Relaxed structures from a DFT study of interstitial Co inside the layer in free-standing monolayer 2H-WS2

They can include metastable forms and reference structures, such as a clean host or a free molecule. Learned potentials proposed many of the starting structures, and made any amorphous part.

A slab (CoS72W36, charge -1, net moment 2 μB), relaxed in r2SCAN+rVV10:
109
Lattice="19.0199 0 0 -9.5099 16.4717 0 0 0 19" pbc="T T F"
Co 0.057 0.033 7.423
S -7.865 15.503 8.35
S 3.165 1.825 8.429
S 6.342 1.828 8.444
S 12.674 1.832 8.446
S 15.844 1.84 8.431
S -0.015 1.906 8.35
S -1.594 4.593 8.441
S 1.59 4.589 8.441
S 4.756 4.576 8.444
S 14.26 4.581 8.448
S 7.925 10.057 8.446
S 11.099 10.056 8.447
S -6.328 12.792 8.44
S 6.341 12.799 8.443
S 9.517 12.799 8.43
S 7.88 15.529 8.365
S -4.739 15.552 8.441
S 4.746 15.561 8.443
S 9.51 1.83 8.453
S 7.925 4.574 8.451
S 11.093 4.575 8.453
S -3.17 7.324 8.453
S 0.001 7.326 8.452
S 3.171 7.324 8.45
S 6.341 7.318 8.453
S 9.51 7.317 8.452
S 12.68 7.319 8.455
S -4.75 10.062 8.453
S -1.582 10.066 8.454
S 1.587 10.067 8.453
S 4.755 10.064 8.451
S -3.163 12.807 8.451
S 0.004 12.81 8.453
S 3.172 12.811 8.451
S -1.58 15.553 8.45
S 1.585 15.556 8.451
W 0.021 0.01 9.984
W 6.344 0 10.009
W 12.679 0.004 10.01
W 15.855 0.011 9.992
W 1.57 2.743 9.987
W 4.759 2.746 10
W 7.919 2.743 10.011
W 11.097 2.745 10.013
W -1.584 2.751 9.991
W 14.255 2.752 10.005
W -0.001 5.489 10.006
W 3.174 5.491 10.009
W 6.337 5.484 10.011
W 9.509 5.488 10.014
W 12.68 5.487 10.014
W 15.845 5.493 10.012
W -4.751 8.237 10.016
W -1.586 8.237 10.015
W 1.59 8.237 10.014
W 4.753 8.237 10.014
W 7.928 8.235 10.013
W 11.093 8.235 10.014
W -3.168 10.977 10.015
W 0.004 10.981 10.015
W 3.174 10.979 10.013
W 6.344 10.975 10.009
W 9.512 10.966 10.004
W 12.681 10.973 10.011
W -7.918 13.722 9.99
W -4.755 13.724 10.005
W -1.58 13.727 10.014
W 1.587 13.729 10.013
W 4.765 13.731 10.004
W 7.938 13.723 9.992
W -6.348 16.457 9.986
W 0.001 16.467 10.014
S -0.005 1.816 11.549
S 3.158 1.821 11.547
S -7.938 15.556 11.548
S 7.947 15.568 11.536
S 6.332 1.829 11.569
S 9.508 1.83 11.573
S 12.682 1.831 11.572
S 15.854 1.83 11.554
S -1.584 4.572 11.566
S 1.583 4.566 11.562
S 4.752 4.567 11.569
S 7.922 4.572 11.574
S 11.094 4.574 11.576
S 14.265 4.573 11.574
S -3.168 7.319 11.577
S 0.002 7.318 11.572
S 3.171 7.317 11.575
S 6.34 7.316 11.573
S 9.509 7.318 11.576
S 12.679 7.319 11.576
S -4.754 10.066 11.577
S -1.582 10.066 11.577
S 1.589 10.067 11.576
S 4.76 10.067 11.574
S 7.928 10.065 11.572
S 11.094 10.065 11.573
S -6.341 12.811 11.566
S -3.17 12.812 11.572
S 0.004 12.812 11.576
S 3.179 12.815 11.569
S 6.353 12.817 11.562
S 9.513 12.812 11.553
S -4.762 15.557 11.562
S -1.586 15.556 11.574
S 1.59 15.557 11.574
S 4.768 15.562 11.562

A slab (CoS72W36, charge -1), relaxed in rev-vdW-DF2:
109
Lattice="19.0394 0 0 -9.5197 16.4886 0 0 0 19" pbc="T T F"
S 0.115 2.257 7.717
S 7.635 15.265 7.729
S 15.823 1.858 7.92
S 12.656 1.824 8.024
S 14.268 4.618 8.024
S -1.59 4.757 7.954
S 4.61 15.488 7.955
S 3.222 1.826 8.056
S 6.359 1.833 8.09
S 9.505 1.828 8.079
S 4.775 4.595 8.1
S 7.932 4.585 8.1
S 11.096 4.586 8.073
S 1.636 4.678 8.058
S 6.346 7.329 8.118
S 9.516 7.327 8.102
S 12.689 7.344 8.081
S -3.179 7.386 8.069
S 0.013 7.394 8.079
S 3.185 7.355 8.112
S -4.755 10.087 8.092
S -1.588 10.098 8.098
S 1.578 10.083 8.109
S 4.744 10.054 8.112
S 7.929 10.056 8.103
S 11.112 10.065 8.093
S 6.291 12.735 8.062
S -6.323 12.806 8.088
S -3.169 12.822 8.098
S -0.018 12.816 8.097
S 3.126 12.782 8.079
S 9.549 12.783 8.061
S -7.866 15.53 8.063
S 1.536 15.549 8.068
S -4.733 15.561 8.086
S -1.593 15.564 8.09
Co 17.817 0.714 8.16
W -1.569 2.922 9.445
W 6.209 16.389 9.448
W 11.107 2.742 9.633
W 14.28 2.748 9.553
W 1.615 2.788 9.564
W -3.166 5.532 9.608
W -0.009 5.547 9.618
W 12.698 5.499 9.634
W 4.713 13.724 9.619
W 7.915 13.695 9.571
W -9.428 16.427 9.618
W -6.322 16.478 9.649
W 3.148 16.465 9.608
W 6.356 -0.001 9.666
W 4.77 2.75 9.659
W 7.939 2.748 9.668
W 3.189 5.523 9.675
W 6.353 5.496 9.685
W 9.525 5.493 9.669
W 4.76 8.244 9.699
W 7.937 8.238 9.687
W 11.109 8.239 9.671
W -4.763 8.256 9.661
W -1.588 8.268 9.664
W 1.588 8.261 9.685
W -6.34 10.984 9.669
W -3.174 10.998 9.678
W -0.008 10.998 9.685
W 3.16 10.984 9.685
W 6.332 10.965 9.677
W 9.524 10.981 9.663
W -7.911 13.722 9.653
W -4.75 13.735 9.672
W -1.591 13.74 9.677
W 1.567 13.731 9.664
W -0.011 16.486 9.659
S 15.924 1.801 11.001
S -0.019 1.856 11.047
S 7.9 15.574 11.056
S 3.146 1.845 11.196
S 6.348 1.833 11.241
S 9.538 1.832 11.23
S 12.733 1.829 11.167
S 14.303 4.548 11.167
S -1.588 4.6 11.18
S 1.571 4.574 11.19
S 4.76 4.573 11.25
S 11.13 4.566 11.219
S -3.177 7.325 11.223
S -0.008 7.333 11.239
S 12.702 7.312 11.232
S -4.761 10.073 11.249
S 11.108 10.073 11.245
S -6.343 12.812 11.241
S 3.165 12.831 11.239
S 6.343 12.84 11.194
S 9.497 12.839 11.201
S -4.749 15.577 11.238
S -1.585 15.577 11.247
S 1.588 15.579 11.221
S 4.744 15.566 11.18
S 7.947 4.574 11.251
S 3.167 7.332 11.269
S 6.354 7.323 11.268
S 9.532 7.318 11.252
S -1.594 10.08 11.257
S 1.576 10.083 11.267
S 4.753 10.079 11.27
S 7.939 10.078 11.252
S -3.175 12.827 11.256
S -0.006 12.831 11.257
S -7.855 15.528 11.283
